Relaxed structures: Fm-3m Cu(100) on Pnma SrZrO3(010)

5 cells of Cu(100) on 1 of SrZrO3(010), with [031] along [001]; the film is strained by +3.2% and +2.5% in the plane and −4.2% along its normal. The learned potential PET-MAD placed the film on the substrate, for up to three pairs of terminations. DFT then relaxed up to 6 Å on each side of the interface, with the rest of the substrate held and the rest of the film rigid, and the same atoms of each slab alone.

The interface (Cu35O30Sr10Zr10), relaxed in r2SCAN+rVV10:
85
Lattice="5.782 0 0 0 5.8258 0 0 0 44.8" pbc="T T F"
O 3.272 2.736 7.006
O 5.402 5.648 7.005
Sr 3.007 0.238 7.15
Sr 5.671 3.154 7.154
O 1.163 1.737 8.752
O 1.73 4.651 8.751
Zr 0.014 0.02 9.006
Zr 2.879 2.931 9.006
O 4.058 1.171 9.307
O 4.616 4.085 9.308
O 0.414 0.118 11.102
Sr 5.761 2.729 11.117
O 2.478 3.032 11.103
Sr 2.914 5.641 11.116
O 4.118 1.238 12.828
O 4.555 4.151 12.828
Zr 0 0 13.141
Zr 2.891 2.913 13.141
O 1.227 1.675 13.454
O 1.664 4.588 13.454
Sr 2.855 0.178 15.191
O 3.312 2.806 15.191
Sr 0.036 3.091 15.191
O 5.361 5.718 15.191
O 1.227 1.675 16.929
O 1.664 4.588 16.929
Zr 0 0 17.242
Zr 2.891 2.913 17.242
O 4.118 1.238 17.555
O 4.555 4.151 17.555
O 0.42 0.107 19.293
Sr 5.746 2.735 19.293
O 2.47 3.02 19.293
Sr 2.927 5.648 19.293
O 4.138 1.254 21.013
O 4.54 4.165 21.013
Zr 2.89 2.908 21.334
Zr 0.005 5.821 21.327
O 1.247 1.656 21.654
O 1.651 4.57 21.653
Sr 2.85 0.171 23.415
O 3.335 2.803 23.398
Sr 0.044 3.081 23.414
O 5.346 5.716 23.382
O 1.283 1.589 25.01
O 1.612 4.497 25.001
Zr 5.778 0.015 25.361
Zr 2.882 2.936 25.386
O 4.071 1.143 25.64
O 4.616 4.076 25.642
Cu 3.834 0.822 27.601
Cu 4.947 4.074 27.618
Cu 0.539 1.799 27.78
Cu 1.563 5.25 27.803
Cu 2.664 3.023 28.084
Cu 5.569 0.072 29.356
Cu 2.166 1.164 29.481
Cu 4.5 2.382 29.464
Cu 0.857 3.6 29.475
Cu 3.357 4.819 29.453
Cu 2.702 3.003 31.119
Cu 3.892 0.671 31.179
Cu 0.417 1.8 31.159
Cu 5.009 4.165 31.183
Cu 1.545 5.306 31.162
Cu 5.605 0.076 32.867
Cu 2.136 1.241 32.867
Cu 4.448 2.406 32.867
Cu 0.979 3.572 32.867
Cu 3.292 4.737 32.867
Cu 3.869 0.659 34.544
Cu 0.4 1.825 34.544
Cu 2.713 2.99 34.544
Cu 5.026 4.155 34.544
Cu 1.557 5.32 34.544
Cu 5.603 0.076 36.256
Cu 2.134 1.241 36.256
Cu 4.446 2.406 36.256
Cu 0.977 3.571 36.256
Cu 3.29 4.736 36.256
Cu 3.867 0.658 37.901
Cu 0.398 1.824 37.901
Cu 2.711 2.989 37.901
Cu 5.023 4.154 37.901
Cu 1.554 5.319 37.901

The strained slab of Fm-3m Cu(100) alone (Cu35), relaxed in r2SCAN+rVV10:
35
Lattice="5.782 0 0 0 5.8258 0 0 0 24" pbc="T T F"
Cu 3.901 0.646 6.938
Cu 0.432 1.811 6.938
Cu 2.745 2.977 6.938
Cu 5.058 4.142 6.938
Cu 1.588 5.307 6.938
Cu 5.636 0.064 8.588
Cu 2.167 1.229 8.588
Cu 4.48 2.394 8.588
Cu 1.011 3.559 8.588
Cu 3.323 4.724 8.588
Cu 3.902 0.646 10.296
Cu 0.433 1.811 10.296
Cu 2.745 2.977 10.296
Cu 5.058 4.142 10.296
Cu 1.589 5.307 10.296
Cu 5.637 0.064 11.998
Cu 2.167 1.229 11.998
Cu 4.48 2.394 11.998
Cu 1.011 3.559 11.998
Cu 3.324 4.724 11.998
Cu 3.901 0.647 13.675
Cu 0.432 1.812 13.675
Cu 2.745 2.977 13.675
Cu 5.058 4.142 13.675
Cu 1.588 5.307 13.675
Cu 5.634 0.063 15.386
Cu 2.165 1.228 15.386
Cu 4.478 2.393 15.386
Cu 1.009 3.558 15.386
Cu 3.322 4.724 15.386
Cu 3.899 0.646 17.032
Cu 0.43 1.811 17.032
Cu 2.742 2.976 17.032
Cu 5.055 4.141 17.032
Cu 1.586 5.306 17.032

The interface (Cu35O30Sr10Zr10), relaxed in r2SCAN+rVV10:
85
Lattice="5.782 0 0 0 5.8258 0 0 0 44.8" pbc="T T F"
O 4.189 1.306 6.897
O 4.484 4.22 6.891
Zr 5.714 0.023 7.169
Zr 2.957 2.938 7.169
O 1.35 1.535 7.392
O 1.542 4.449 7.394
Sr 2.829 0.134 9.013
Sr 0.061 3.045 9.011
O 3.302 2.832 9.123
O 5.373 5.742 9.123
O 1.225 1.672 10.849
O 1.665 4.585 10.851
Zr 2.884 2.901 11.181
Zr 0.005 5.813 11.181
O 4.118 1.238 11.48
O 4.555 4.151 11.48
O 0.42 0.107 13.218
Sr 5.746 2.735 13.218
O 2.47 3.02 13.218
Sr 2.927 5.648 13.218
O 4.118 1.238 14.956
O 4.555 4.151 14.956
Zr 0 0 15.269
Zr 2.891 2.913 15.269
O 1.227 1.675 15.581
O 1.664 4.588 15.581
Sr 2.855 0.178 17.319
O 3.312 2.806 17.319
Sr 0.036 3.091 17.319
O 5.361 5.718 17.319
O 1.227 1.675 19.057
O 1.664 4.588 19.057
Zr 0 0 19.37
Zr 2.891 2.913 19.37
O 4.118 1.238 19.683
O 4.555 4.151 19.683
O 0.419 0.104 21.413
Sr 5.758 2.734 21.395
O 2.475 3.033 21.414
Sr 2.913 5.651 21.39
O 4.116 1.236 23.119
O 4.563 4.144 23.163
Zr 5.769 0.015 23.485
Zr 2.902 2.926 23.483
O 1.248 1.66 23.734
O 1.642 4.566 23.773
Sr 2.897 0.221 25.323
Sr 5.77 3.087 25.316
O 3.35 2.741 25.502
O 5.331 5.787 25.502
Cu 5.147 0.084 27.524
Cu 3.553 2.72 27.542
Cu 1.435 1.419 27.96
Cu 2.5 4.94 28.014
Cu 0.378 3.691 28.073
Cu 3.262 0.854 29.44
Cu 5.386 1.943 29.451
Cu 4.327 4.329 29.471
Cu 2.115 3.114 29.585
Cu 0.792 5.534 29.583
Cu 4.886 0.242 31.244
Cu 1.443 1.411 31.219
Cu 3.782 2.572 31.247
Cu 0.286 3.716 31.2
Cu 2.601 4.927 31.209
Cu 3.178 0.826 32.932
Cu 5.491 1.991 32.932
Cu 2.022 3.156 32.932
Cu 4.335 4.321 32.932
Cu 0.865 5.487 32.932
Cu 4.912 0.244 34.609
Cu 1.443 1.409 34.609
Cu 3.755 2.574 34.609
Cu 0.286 3.74 34.609
Cu 2.599 4.905 34.609
Cu 3.176 0.825 36.321
Cu 5.489 1.991 36.321
Cu 2.019 3.156 36.321
Cu 4.332 4.321 36.321
Cu 0.863 5.486 36.321
Cu 4.91 0.243 37.966
Cu 1.44 1.408 37.966
Cu 3.753 2.573 37.966
Cu 0.284 3.739 37.966
Cu 2.597 4.904 37.966
